Relaxed surfaces of LaPd2Ga3 (P6/mmm)

Miller indices refer to the conventional cell with roughly a = 5.5 Å, c = 4.3 Å. A slab's termination, or an adsorbate's site, needn't be the most stable one. Unless it was free, the lattice is the bulk crystal's, which may come from another functional.

A (11-21) slab (12 Ga, 4 La and 8 Pd atoms), relaxed in RPBE with the first 12 atoms held:
24
Lattice="7.0544 0 0 0.5434 7.0335 0 0 0 23.8247" pbc="T T F"
Pd 4.884 0.168 10.158
La 2.714 2.512 10.158
Ga 6.241 2.512 10.158
Pd 0.543 4.857 10.158
Ga 2.985 6.029 10.158
Ga 0.272 0.252 11.328
Pd 2.714 0.335 12.497
Ga 5.156 1.508 12.497
Pd 0.543 2.68 12.497
Ga 1.9 5.024 12.497
La 5.427 5.024 12.497
Ga 2.985 2.764 13.666
Ga 3.44 0.151 7.806
Ga 0.415 3.418 7.806
La 0.026 0.024 7.923
Pd 4.887 2.332 7.964
Pd 2.701 4.692 7.964
Ga 5.258 4.867 8.643
La 0.556 0.515 14.775
Pd 5.456 2.872 14.765
Pd 3.283 5.218 14.765
Ga 4.135 0.516 14.914
Ga 0.833 4.083 14.914
Ga 5.659 5.239 15.798

A (11-21) slab (12 Ga, 4 La and 8 Pd atoms), relaxed in RPBE with the first 17 atoms held:
24
Lattice="7.0544 0 0 0.5434 7.0335 0 0 0 23.8247" pbc="T T F"
Ga 3.44 0.151 6.556
Ga 0.415 3.418 6.556
La 0.026 0.024 6.673
Pd 4.887 2.332 6.714
Pd 2.701 4.692 6.714
Ga 5.258 4.867 7.393
Pd 4.884 0.168 8.908
La 2.714 2.512 8.908
Ga 6.241 2.512 8.908
Pd 0.543 4.857 8.908
Ga 2.985 6.029 8.908
Ga 0.272 0.252 10.078
Pd 2.714 0.335 11.247
Ga 5.156 1.508 11.247
Pd 0.543 2.68 11.247
Ga 1.9 5.024 11.247
La 5.427 5.024 11.247
Ga 2.916 2.699 12.701
La 0.54 0.5 13.533
Pd 5.453 2.868 13.501
Pd 3.28 5.216 13.501
Ga 4.152 0.479 13.655
Ga 0.797 4.103 13.655
Ga 5.639 5.22 14.59

A (11-21) slab with H added as an adsorbate (12 Ga, 1 H, 4 La and 8 Pd atoms), relaxed in RPBE with the first 17 atoms held:
25
Lattice="7.0544 0 0 0.5434 7.0335 0 0 0 23.8247" pbc="T T F"
Ga 3.44 0.151 6.556
Ga 0.415 3.418 6.556
La 0.026 0.024 6.673
Pd 4.887 2.332 6.714
Pd 2.701 4.692 6.714
Ga 5.258 4.867 7.393
Pd 4.884 0.168 8.908
La 2.714 2.512 8.908
Ga 6.241 2.512 8.908
Pd 0.543 4.857 8.908
Ga 2.985 6.029 8.908
Ga 0.272 0.252 10.078
Pd 2.714 0.335 11.247
Ga 5.156 1.508 11.247
Pd 0.543 2.68 11.247
Ga 1.9 5.024 11.247
La 5.427 5.024 11.247
Ga 2.883 2.669 12.77
La 0.536 0.496 13.514
Pd 5.418 2.867 13.473
Pd 3.276 5.181 13.473
Ga 4.157 0.43 13.583
Ga 0.749 4.112 13.583
Ga 5.594 5.178 14.657
H 5.979 5.535 16.158

A (11-21) slab with H added as an adsorbate (12 Ga, 1 H, 4 La and 8 Pd atoms), relaxed in RPBE with the first 13 atoms held:
25
Lattice="7.0544 0 0 0.5434 7.0335 0 0 0 23.8247" pbc="T T F"
Ga 5.659 5.239 6.777
Ga 4.135 0.516 7.661
Ga 0.833 4.083 7.661
La 0.556 0.515 7.8
Pd 5.456 2.872 7.81
Pd 3.283 5.218 7.81
Ga 2.985 2.764 8.908
Pd 2.714 0.335 10.078
Ga 5.156 1.508 10.078
Pd 0.543 2.68 10.078
Ga 1.9 5.024 10.078
La 5.427 5.024 10.078
Ga 0.272 0.252 11.247
Pd 4.898 0.099 12.393
La 2.718 2.481 12.364
Ga 6.209 2.531 12.387
Pd 0.458 4.844 12.412
Ga 2.979 6.002 12.422
Ga 5.182 4.831 13.885
La 0.007 0.016 14.649
Pd 4.878 2.323 14.597
Ga 3.421 0.174 14.749
Pd 2.701 4.766 14.73
Ga 0.472 3.332 14.788
H 1.247 4.864 15.769

A (11-21) slab with CO added as an adsorbate (1 C, 12 Ga, 4 La, 1 O and 8 Pd atoms), relaxed in RPBE with the first 13 atoms held:
26
Lattice="7.0544 0 0 0.5434 7.0335 0 0 0 23.8247" pbc="T T F"
Ga 5.659 5.239 6.777
Ga 4.135 0.516 7.661
Ga 0.833 4.083 7.661
La 0.556 0.515 7.8
Pd 5.456 2.872 7.81
Pd 3.283 5.218 7.81
Ga 2.985 2.764 8.908
Pd 2.714 0.335 10.078
Ga 5.156 1.508 10.078
Pd 0.543 2.68 10.078
Ga 1.9 5.024 10.078
La 5.427 5.024 10.078
Ga 0.272 0.252 11.247
La 2.712 2.508 12.362
Ga 6.161 2.551 12.435
Pd 0.455 4.879 12.373
Ga 3.012 5.987 12.353
Pd 4.924 0.156 12.473
Ga 5.211 4.787 13.868
Pd 2.685 4.657 14.57
Ga 3.36 0.119 14.658
Ga 0.468 3.377 14.689
La 0.609 6.956 14.655
Pd 5.061 2.175 14.915
C 4.967 2.057 16.843
O 4.872 2.099 17.997

A (11-21) slab with CO added as an adsorbate (1 C, 12 Ga, 4 La, 1 O and 8 Pd atoms), relaxed in RPBE with the first 13 atoms held:
26
Lattice="7.0544 0 0 0.5434 7.0335 0 0 0 23.8247" pbc="T T F"
Ga 5.659 5.239 6.777
Ga 4.135 0.516 7.661
Ga 0.833 4.083 7.661
La 0.556 0.515 7.8
Pd 5.456 2.872 7.81
Pd 3.283 5.218 7.81
Ga 2.985 2.764 8.908
Pd 2.714 0.335 10.078
Ga 5.156 1.508 10.078
Pd 0.543 2.68 10.078
Ga 1.9 5.024 10.078
La 5.427 5.024 10.078
Ga 0.272 0.252 11.247
Pd 4.881 0.181 12.383
La 2.681 2.483 12.374
Pd 0.556 4.854 12.383
Ga 6.265 2.503 12.457
Ga 2.977 6.055 12.457
Ga 5.271 4.88 13.78
Pd 4.692 2.334 14.718
Pd 2.685 4.503 14.717
La 7.578 7.017 14.655
Ga 3.464 0.018 14.768
Ga 0.283 3.453 14.768
C 3.542 3.283 16.157
O 3.497 3.242 17.334

A (11-21) slab (12 Ga, 4 La and 8 Pd atoms), relaxed in RPBE with the first 13 atoms held:
24
Lattice="7.0544 0 0 0.5434 7.0335 0 0 0 23.8247" pbc="T T F"
Ga 5.659 5.239 6.777
Ga 4.135 0.516 7.661
Ga 0.833 4.083 7.661
La 0.556 0.515 7.8
Pd 5.456 2.872 7.81
Pd 3.283 5.218 7.81
Ga 2.985 2.764 8.908
Pd 2.714 0.335 10.078
Ga 5.156 1.508 10.078
Pd 0.543 2.68 10.078
Ga 1.9 5.024 10.078
La 5.427 5.024 10.078
Ga 0.272 0.252 11.247
Pd 4.893 0.088 12.39
La 2.7 2.504 12.379
Ga 6.237 2.515 12.403
Pd 0.46 4.873 12.388
Ga 2.987 6.029 12.404
Ga 5.231 4.858 13.98
La 0.015 0.01 14.645
Pd 4.878 2.31 14.583
Pd 2.661 4.693 14.585
Ga 3.417 0.154 14.745
Ga 0.397 3.41 14.752
